Relaxed structures from a DFT study of Ni(cyclo[CCHCHCHCH])Cp adsorbed on Si-terminated NiSi2(111)

They can include metastable forms and reference structures, such as a clean host or a free molecule. Learned potentials proposed many of the starting structures, and made any amorphous part.

A slab (C10H9Ni49Si96), relaxed in rev-vdW-DF2 with the first 72 atoms held:
164
Lattice="13.3188 0 0 -6.6594 11.5344 0 0 0 30" pbc="T T F"
Si 2.22 0 6
Si 8.879 0 6
Si -1.11 1.922 6
Si 5.549 1.922 6
Si 2.22 3.845 6
Si 8.879 3.845 6
Si -1.11 5.767 6
Si 5.55 5.767 6
Si -4.44 7.69 6
Si 2.22 7.69 6
Si -1.11 9.612 6
Si 5.55 9.612 6
Ni 4.44 0 6.785
Ni 11.099 0 6.785
Ni 1.11 1.922 6.785
Ni 7.769 1.922 6.785
Ni -2.22 3.845 6.785
Ni 4.44 3.845 6.785
Ni 1.11 5.767 6.785
Ni 7.769 5.767 6.785
Ni -2.22 7.69 6.785
Ni 4.44 7.69 6.785
Ni -5.549 9.612 6.785
Ni 1.11 9.612 6.785
Si 0 0 7.57
Si 6.659 0 7.57
Si 3.33 1.922 7.57
Si 9.989 1.922 7.57
Si 0 3.845 7.57
Si 6.659 3.845 7.57
Si -3.33 5.767 7.57
Si 3.33 5.767 7.57
Si 0 7.69 7.57
Si 6.659 7.69 7.57
Si -3.33 9.612 7.57
Si 3.33 9.612 7.57
Si 4.44 0 9.139
Si 11.099 0 9.139
Si 1.11 1.922 9.139
Si 7.769 1.922 9.139
Si -2.22 3.845 9.139
Si 4.44 3.845 9.139
Si 1.11 5.767 9.139
Si 7.769 5.767 9.139
Si -2.22 7.69 9.139
Si 4.44 7.69 9.139
Si -5.549 9.612 9.139
Si 1.11 9.612 9.139
Ni 0 0 9.924
Ni 6.659 0 9.924
Ni 3.33 1.922 9.924
Ni 9.989 1.922 9.924
Ni 0 3.845 9.924
Ni 6.659 3.845 9.924
Ni -3.33 5.767 9.924
Ni 3.33 5.767 9.924
Ni 0 7.69 9.924
Ni 6.659 7.69 9.924
Ni -3.33 9.612 9.924
Ni 3.33 9.612 9.924
Si 2.22 0 10.709
Si 8.879 0 10.709
Si -1.11 1.922 10.709
Si 5.549 1.922 10.709
Si 2.22 3.845 10.709
Si 8.879 3.845 10.709
Si -1.11 5.767 10.709
Si 5.55 5.767 10.709
Si -4.44 7.69 10.709
Si 2.22 7.69 10.709
Si -1.11 9.612 10.709
Si 5.55 9.612 10.709
Si 0.012 0.014 12.282
Si 6.66 0.01 12.28
Si 3.328 1.936 12.274
Si 10.004 1.939 12.28
Si 0.014 3.87 12.279
Si 6.66 3.868 12.288
Si -3.316 5.787 12.277
Si 3.34 5.779 12.283
Si 0.004 7.697 12.283
Si 6.67 7.702 12.285
Si -3.33 9.626 12.277
Si 3.348 9.603 12.275
Ni -1.094 1.949 13.046
Ni 5.534 1.939 13.049
Ni 8.893 3.873 13.05
Ni -1.115 9.622 13.05
Ni 2.239 11.523 13.019
Ni 2.228 0.012 13.077
Ni 2.232 3.856 13.073
Ni -1.107 5.777 13.085
Ni 5.553 5.789 13.082
Ni -4.428 7.698 13.071
Ni 2.224 7.688 13.062
Ni 5.565 9.621 13.065
Si 7.773 1.925 13.744
Si 11.112 0.013 13.814
Si 1.112 9.613 13.824
Si 4.449 0.009 13.877
Si 1.114 1.936 13.863
Si -2.219 3.848 13.88
Si 4.45 3.858 13.875
Si 1.116 5.773 13.872
Si 7.773 5.775 13.867
Si -2.215 7.705 13.871
Si 4.436 7.711 13.892
Si -5.544 9.617 13.869
Si -1.093 1.952 15.437
Si 8.888 3.862 15.448
Si -1.113 9.62 15.438
Si 2.237 11.522 15.398
Si 2.244 0.021 15.462
Si 5.547 1.944 15.454
Si 2.245 3.871 15.459
Si -1.115 5.773 15.474
Si 5.539 5.821 15.495
Si -4.442 7.697 15.457
Si 2.221 7.695 15.472
Si 5.559 9.639 15.477
Ni 7.775 1.922 15.959
Ni 11.116 0.047 16.084
Ni 1.094 9.61 16.101
Ni 4.472 0.014 16.195
Ni 1.135 1.946 16.17
Ni 11.089 3.837 16.204
Ni 4.463 3.882 16.178
Ni 1.108 5.767 16.181
Ni 7.763 5.782 16.168
Ni -2.224 7.695 16.182
Ni 4.42 7.758 16.206
Ni -5.529 9.628 16.179
Si -0.01 0.03 16.882
Si 6.777 0.056 16.939
Si 3.358 1.952 16.914
Si -0.007 3.851 16.897
Si 3.344 5.802 16.941
Si 9.976 5.771 16.92
Si 0.014 7.726 16.908
Si 6.651 7.707 16.937
Si -3.309 9.637 16.895
Si 9.91 1.87 16.96
Si 6.728 3.805 16.957
Si 3.28 9.732 16.99
Ni 8.14 1.412 18.394
C 7.063 3.254 18.709
C 3.122 10.124 18.927
H 5.444 1.7 18.994
H 2.94 9.109 19.329
H 5.359 10.344 19.3
C 2.029 11.078 19.347
C 6.301 2.236 19.404
C 4.363 10.768 19.433
H 8.551 4.729 19.526
H 1.025 10.703 19.546
C 7.842 3.925 19.723
C 10.729 0.432 20.006
C 9.287 0.627 20.026
H 11.451 1.139 20.415
H 8.78 1.28 20.741
C 6.571 2.367 20.793
C 7.517 3.392 20.98
H 6.114 1.765 21.578
H 7.954 3.695 21.93

A slab (C10H9Ni49Si96), relaxed in rev-vdW-DF2 with the first 72 atoms held:
164
Lattice="13.3188 0 0 -6.6594 11.5344 0 0 0 30" pbc="T T F"
Si 2.22 0 6
Si 8.879 0 6
Si -1.11 1.922 6
Si 5.549 1.922 6
Si 2.22 3.845 6
Si 8.879 3.845 6
Si -1.11 5.767 6
Si 5.55 5.767 6
Si -4.44 7.69 6
Si 2.22 7.69 6
Si -1.11 9.612 6
Si 5.55 9.612 6
Ni 4.44 0 6.785
Ni 11.099 0 6.785
Ni 1.11 1.922 6.785
Ni 7.769 1.922 6.785
Ni -2.22 3.845 6.785
Ni 4.44 3.845 6.785
Ni 1.11 5.767 6.785
Ni 7.769 5.767 6.785
Ni -2.22 7.69 6.785
Ni 4.44 7.69 6.785
Ni -5.549 9.612 6.785
Ni 1.11 9.612 6.785
Si 0 0 7.57
Si 6.659 0 7.57
Si 3.33 1.922 7.57
Si 9.989 1.922 7.57
Si 0 3.845 7.57
Si 6.659 3.845 7.57
Si -3.33 5.767 7.57
Si 3.33 5.767 7.57
Si 0 7.69 7.57
Si 6.659 7.69 7.57
Si -3.33 9.612 7.57
Si 3.33 9.612 7.57
Si 4.44 0 9.139
Si 11.099 0 9.139
Si 1.11 1.922 9.139
Si 7.769 1.922 9.139
Si -2.22 3.845 9.139
Si 4.44 3.845 9.139
Si 1.11 5.767 9.139
Si 7.769 5.767 9.139
Si -2.22 7.69 9.139
Si 4.44 7.69 9.139
Si -5.549 9.612 9.139
Si 1.11 9.612 9.139
Ni 0 0 9.924
Ni 6.659 0 9.924
Ni 3.33 1.922 9.924
Ni 9.989 1.922 9.924
Ni 0 3.845 9.924
Ni 6.659 3.845 9.924
Ni -3.33 5.767 9.924
Ni 3.33 5.767 9.924
Ni 0 7.69 9.924
Ni 6.659 7.69 9.924
Ni -3.33 9.612 9.924
Ni 3.33 9.612 9.924
Si 2.22 0 10.709
Si 8.879 0 10.709
Si -1.11 1.922 10.709
Si 5.549 1.922 10.709
Si 2.22 3.845 10.709
Si 8.879 3.845 10.709
Si -1.11 5.767 10.709
Si 5.55 5.767 10.709
Si -4.44 7.69 10.709
Si 2.22 7.69 10.709
Si -1.11 9.612 10.709
Si 5.55 9.612 10.709
Si 0.004 0.022 12.291
Si 6.664 0.017 12.281
Si 3.343 1.943 12.276
Si 10 1.924 12.278
Si 6.662 3.848 12.282
Si 0.006 3.862 12.287
Si -3.306 5.764 12.278
Si 3.324 5.784 12.271
Si 0.023 7.705 12.289
Si 6.653 7.704 12.28
Si -3.315 9.63 12.28
Si 3.33 9.623 12.275
Ni 2.238 0.028 13.049
Ni 8.893 3.834 13.045
Ni 5.528 5.775 13.034
Ni -4.423 7.69 13.021
Ni 5.536 9.628 13.046
Ni 8.882 0.001 13.065
Ni -1.11 1.943 13.085
Ni 5.552 1.933 13.083
Ni 2.228 3.858 13.062
Ni -1.093 5.786 13.071
Ni 2.247 7.704 13.101
Ni -1.096 9.628 13.059
Si 7.764 5.766 13.745
Si 1.115 1.935 13.844
Si -2.216 7.704 13.847
Si -5.547 9.623 13.775
Si 4.444 0.003 13.882
Si 11.101 0.007 13.86
Si 7.777 1.921 13.862
Si -2.222 3.87 13.89
Si 4.438 3.857 13.871
Si 1.12 5.777 13.874
Si 4.471 7.697 13.914
Si 1.112 9.617 13.876
Si 2.236 0.027 15.449
Si 8.89 3.832 15.449
Si 2.225 3.872 15.447
Si 5.534 5.761 15.428
Si -4.445 7.699 15.393
Si 8.887 0.01 15.451
Si 5.544 1.924 15.475
Si -1.117 1.969 15.495
Si -1.088 5.798 15.482
Si 2.28 7.713 15.494
Si -1.099 9.618 15.454
Si 5.539 9.637 15.462
Ni 7.741 5.744 15.974
Ni -5.562 9.652 16.007
Ni 1.117 1.958 16.126
Ni -2.242 7.719 16.143
Ni 11.093 0.037 16.152
Ni 7.77 1.913 16.168
Ni 4.431 3.845 16.185
Ni -2.23 3.91 16.208
Ni 1.149 5.8 16.183
Ni 1.132 9.617 16.183
Ni -2.224 11.514 16.204
Ni 4.534 7.696 16.255
Si 0.024 0.006 16.92
Si 6.66 0.002 16.901
Si 3.317 1.926 16.912
Si 9.994 1.957 16.936
Si 0.004 3.869 16.927
Si 6.693 3.881 16.901
Si 3.371 5.787 16.922
Si 9.87 5.839 16.946
Si -0.025 7.707 16.913
Si 3.372 9.633 16.936
Si 6.868 7.667 17.019
Si -3.434 9.593 16.982
Ni -5.189 9.021 18.397
C 9.265 6.256 18.795
C 7.984 7.099 18.802
C 0.184 0.01 18.863
H 0.115 1.078 19.15
H -3.172 6.79 19.188
C -5.171 10.905 19.3
H -4.226 11.447 19.255
C 7.033 6.312 19.448
H 4.737 10.84 19.406
C 8.916 5.021 19.524
C 5.808 10.691 19.531
H 5.984 6.589 19.579
H 9.626 4.225 19.75
C 7.589 5.052 19.862
C -5.46 9.856 20.21
C 6.403 9.73 20.288
H 7.045 4.27 20.391
H 5.886 8.97 20.873
H -4.766 9.42 20.93

A slab (C10H9Ni49Si96), relaxed in rev-vdW-DF2 with the first 72 atoms held:
164
Lattice="13.3188 0 0 -6.6594 11.5344 0 0 0 30" pbc="T T F"
Si 2.22 0 6
Si 8.879 0 6
Si -1.11 1.922 6
Si 5.549 1.922 6
Si 2.22 3.845 6
Si 8.879 3.845 6
Si -1.11 5.767 6
Si 5.55 5.767 6
Si -4.44 7.69 6
Si 2.22 7.69 6
Si -1.11 9.612 6
Si 5.55 9.612 6
Ni 4.44 0 6.785
Ni 11.099 0 6.785
Ni 1.11 1.922 6.785
Ni 7.769 1.922 6.785
Ni -2.22 3.845 6.785
Ni 4.44 3.845 6.785
Ni 1.11 5.767 6.785
Ni 7.769 5.767 6.785
Ni -2.22 7.69 6.785
Ni 4.44 7.69 6.785
Ni -5.549 9.612 6.785
Ni 1.11 9.612 6.785
Si 0 0 7.57
Si 6.659 0 7.57
Si 3.33 1.922 7.57
Si 9.989 1.922 7.57
Si 0 3.845 7.57
Si 6.659 3.845 7.57
Si -3.33 5.767 7.57
Si 3.33 5.767 7.57
Si 0 7.69 7.57
Si 6.659 7.69 7.57
Si -3.33 9.612 7.57
Si 3.33 9.612 7.57
Si 4.44 0 9.139
Si 11.099 0 9.139
Si 1.11 1.922 9.139
Si 7.769 1.922 9.139
Si -2.22 3.845 9.139
Si 4.44 3.845 9.139
Si 1.11 5.767 9.139
Si 7.769 5.767 9.139
Si -2.22 7.69 9.139
Si 4.44 7.69 9.139
Si -5.549 9.612 9.139
Si 1.11 9.612 9.139
Ni 0 0 9.924
Ni 6.659 0 9.924
Ni 3.33 1.922 9.924
Ni 9.989 1.922 9.924
Ni 0 3.845 9.924
Ni 6.659 3.845 9.924
Ni -3.33 5.767 9.924
Ni 3.33 5.767 9.924
Ni 0 7.69 9.924
Ni 6.659 7.69 9.924
Ni -3.33 9.612 9.924
Ni 3.33 9.612 9.924
Si 2.22 0 10.709
Si 8.879 0 10.709
Si -1.11 1.922 10.709
Si 5.549 1.922 10.709
Si 2.22 3.845 10.709
Si 8.879 3.845 10.709
Si -1.11 5.767 10.709
Si 5.55 5.767 10.709
Si -4.44 7.69 10.709
Si 2.22 7.69 10.709
Si -1.11 9.612 10.709
Si 5.55 9.612 10.709
Si -0.001 0.01 12.28
Si 6.674 0.012 12.283
Si 9.982 1.934 12.274
Si 3.35 1.956 12.278
Si 0.002 3.865 12.282
Si 6.665 3.862 12.282
Si -3.322 5.781 12.277
Si 3.338 5.784 12.281
Si 0.012 7.694 12.275
Si 6.66 7.691 12.294
Si -3.32 9.616 12.28
Si 3.336 9.626 12.279
Ni 2.236 0.026 13.018
Ni 12.194 1.935 13.041
Ni -1.094 9.609 13.044
Ni 8.89 0.009 13.083
Ni 5.568 1.939 13.057
Ni 2.225 3.87 13.055
Ni 8.883 3.86 13.062
Ni -1.107 5.784 13.079
Ni 5.544 5.765 13.089
Ni -4.432 7.69 13.063
Ni 2.228 7.705 13.066
Ni 5.547 9.62 13.067
Si 4.452 0.004 13.799
Si 1.106 1.936 13.784
Si -5.537 9.629 13.804
Si 11.109 0.006 13.884
Si 7.771 1.935 13.87
Si 4.43 3.83 13.904
Si -2.224 3.852 13.858
Si 1.118 5.777 13.868
Si 7.766 5.776 13.863
Si -2.223 7.704 13.887
Si 4.445 7.692 13.866
Si 1.111 9.614 13.867
Si 2.243 0.035 15.395
Si 12.184 1.947 15.424
Si 8.871 3.866 15.445
Si -1.086 9.609 15.433
Si 8.9 0.009 15.472
Si 5.566 1.93 15.47
Si 2.215 3.868 15.468
Si 5.524 5.735 15.504
Si -1.114 5.796 15.467
Si -4.431 7.706 15.477
Si 2.237 7.701 15.45
Si 5.559 9.624 15.475
Ni 1.067 1.958 16.035
Ni -5.527 9.644 16.052
Ni -2.174 11.519 16.057
Ni 11.13 0.012 16.21
Ni 7.796 1.94 16.178
Ni 4.403 3.787 16.223
Ni -2.232 3.872 16.165
Ni 1.109 5.806 16.175
Ni 7.751 5.77 16.155
Ni -2.226 7.73 16.21
Ni 4.448 7.686 16.163
Ni 1.135 9.619 16.175
Si 0.08 0.012 16.926
Si 6.647 0.008 16.895
Si 10.008 1.936 16.898
Si 0.008 3.843 16.887
Si 6.643 3.847 16.938
Si 3.333 5.757 16.937
Si 9.973 5.791 16.901
Si -0.005 7.715 16.903
Si 6.695 7.752 16.943
Si 3.354 9.608 16.922
Si 3.232 1.76 17.019
Si -3.4 9.705 16.982
Ni -4.936 10.847 18.371
C 2.768 1.043 18.708
C 6.77 7.964 18.896
H 0.921 2.224 19.24
H 5.902 7.366 19.231
H 8.47 6.494 19.287
H 5.77 9.972 19.314
H -2.052 11.398 19.275
C 8.08 7.5 19.433
C 6.686 9.385 19.352
C 3.694 0.361 19.596
C 1.762 1.621 19.58
C -4.624 8.52 20.09
C -5.487 9.698 20.079
H -3.644 8.482 20.565
H -5.373 10.555 20.746
C 3.291 0.584 20.926
C 2.111 1.356 20.916
H 3.79 0.191 21.811
H 1.541 1.664 21.791

A slab (C10H9Ni49Si96), relaxed in rev-vdW-DF2 with the first 72 atoms held:
164
Lattice="13.3188 0 0 -6.6594 11.5344 0 0 0 30" pbc="T T F"
Si 2.22 0 6
Si 8.879 0 6
Si -1.11 1.922 6
Si 5.549 1.922 6
Si 2.22 3.845 6
Si 8.879 3.845 6
Si -1.11 5.767 6
Si 5.55 5.767 6
Si -4.44 7.69 6
Si 2.22 7.69 6
Si -1.11 9.612 6
Si 5.55 9.612 6
Ni 4.44 0 6.785
Ni 11.099 0 6.785
Ni 1.11 1.922 6.785
Ni 7.769 1.922 6.785
Ni -2.22 3.845 6.785
Ni 4.44 3.845 6.785
Ni 1.11 5.767 6.785
Ni 7.769 5.767 6.785
Ni -2.22 7.69 6.785
Ni 4.44 7.69 6.785
Ni -5.549 9.612 6.785
Ni 1.11 9.612 6.785
Si 0 0 7.57
Si 6.659 0 7.57
Si 3.33 1.922 7.57
Si 9.989 1.922 7.57
Si 0 3.845 7.57
Si 6.659 3.845 7.57
Si -3.33 5.767 7.57
Si 3.33 5.767 7.57
Si 0 7.69 7.57
Si 6.659 7.69 7.57
Si -3.33 9.612 7.57
Si 3.33 9.612 7.57
Si 4.44 0 9.139
Si 11.099 0 9.139
Si 1.11 1.922 9.139
Si 7.769 1.922 9.139
Si -2.22 3.845 9.139
Si 4.44 3.845 9.139
Si 1.11 5.767 9.139
Si 7.769 5.767 9.139
Si -2.22 7.69 9.139
Si 4.44 7.69 9.139
Si -5.549 9.612 9.139
Si 1.11 9.612 9.139
Ni 0 0 9.924
Ni 6.659 0 9.924
Ni 3.33 1.922 9.924
Ni 9.989 1.922 9.924
Ni 0 3.845 9.924
Ni 6.659 3.845 9.924
Ni -3.33 5.767 9.924
Ni 3.33 5.767 9.924
Ni 0 7.69 9.924
Ni 6.659 7.69 9.924
Ni -3.33 9.612 9.924
Ni 3.33 9.612 9.924
Si 2.22 0 10.709
Si 8.879 0 10.709
Si -1.11 1.922 10.709
Si 5.549 1.922 10.709
Si 2.22 3.845 10.709
Si 8.879 3.845 10.709
Si -1.11 5.767 10.709
Si 5.55 5.767 10.709
Si -4.44 7.69 10.709
Si 2.22 7.69 10.709
Si -1.11 9.612 10.709
Si 5.55 9.612 10.709
Si -0.001 0.014 12.277
Si 6.67 0.034 12.278
Si 3.329 1.941 12.282
Si 10.005 1.946 12.274
Si 0.009 3.863 12.283
Si 6.668 3.851 12.28
Si 3.345 5.764 12.27
Si 9.985 5.761 12.297
Si 0.004 7.686 12.281
Si 6.665 7.701 12.28
Si -3.333 9.625 12.279
Si 3.341 9.624 12.277
Ni 8.901 0.035 13.037
Ni 2.238 7.673 13.035
Ni -1.106 9.631 13.036
Ni 2.212 0.015 13.052
Ni -1.095 1.942 13.065
Ni 5.547 1.942 13.059
Ni 8.869 3.826 13.1
Ni 2.223 3.863 13.085
Ni -1.111 5.771 13.079
Ni 5.561 5.771 13.061
Ni -4.438 7.697 13.067
Ni 5.549 9.623 13.068
Si 1.131 9.621 13.716
Si 4.435 0.013 13.826
Si -2.215 7.7 13.829
Si 4.447 7.683 13.849
Si 11.107 0.021 13.857
Si 1.115 1.93 13.868
Si 7.749 1.9 13.921
Si 4.445 3.849 13.875
Si 11.094 3.847 13.873
Si 1.106 5.778 13.887
Si 7.776 5.765 13.855
Si -5.55 9.618 13.859
Si 2.208 0.017 15.439
Si 8.917 0.031 15.439
Si 5.567 5.764 15.443
Si 2.246 7.672 15.428
Si -1.078 9.654 15.401
Si -1.098 1.95 15.452
Si 5.533 1.933 15.466
Si 8.845 3.783 15.511
Si 2.213 3.875 15.474
Si -1.123 5.761 15.495
Si -4.413 7.697 15.463
Si 5.556 9.62 15.453
Ni 1.205 9.625 15.929
Ni 4.414 0.013 16.108
Ni 7.785 5.754 16.145
Ni -2.16 7.739 16.096
Ni 11.138 0.033 16.167
Ni 1.117 1.949 16.18
Ni 11.073 3.836 16.174
Ni 4.437 3.872 16.187
Ni 1.088 5.803 16.212
Ni 4.459 7.679 16.155
Ni -5.535 9.619 16.166
Ni 7.711 1.831 16.264
Si 0.025 0.003 16.895
Si 3.343 1.908 16.906
Si 9.969 1.912 16.945
Si 6.666 3.833 16.941
Si -0.017 3.866 16.939
Si -3.306 5.811 16.938
Si 3.318 5.788 16.907
Si 6.668 7.679 16.883
Si 0.033 7.829 16.933
Si 3.331 9.627 16.868
Si -3.292 9.618 16.966
Si -0.066 11.286 17.022
Ni -2.457 8.262 18.566
C -3.14 6.287 18.722
C 0.254 8.697 18.719
C -0.237 10.195 18.682
H 1.336 8.589 18.915
H 8.346 7.592 19.032
C -1.615 10.057 19.295
H 0.403 10.758 19.396
H -2.254 10.931 19.434
H -1.595 4.825 19.492
C 9.188 7.05 19.464
C -2.407 5.514 19.723
C -0.596 8.072 19.772
H -0.361 7.114 20.232
C -1.59 8.956 20.221
C 9.326 6.73 20.82
C -2.933 5.788 20.973
H -2.235 8.808 21.084
H 8.704 7.123 21.625
H -2.588 5.37 21.918
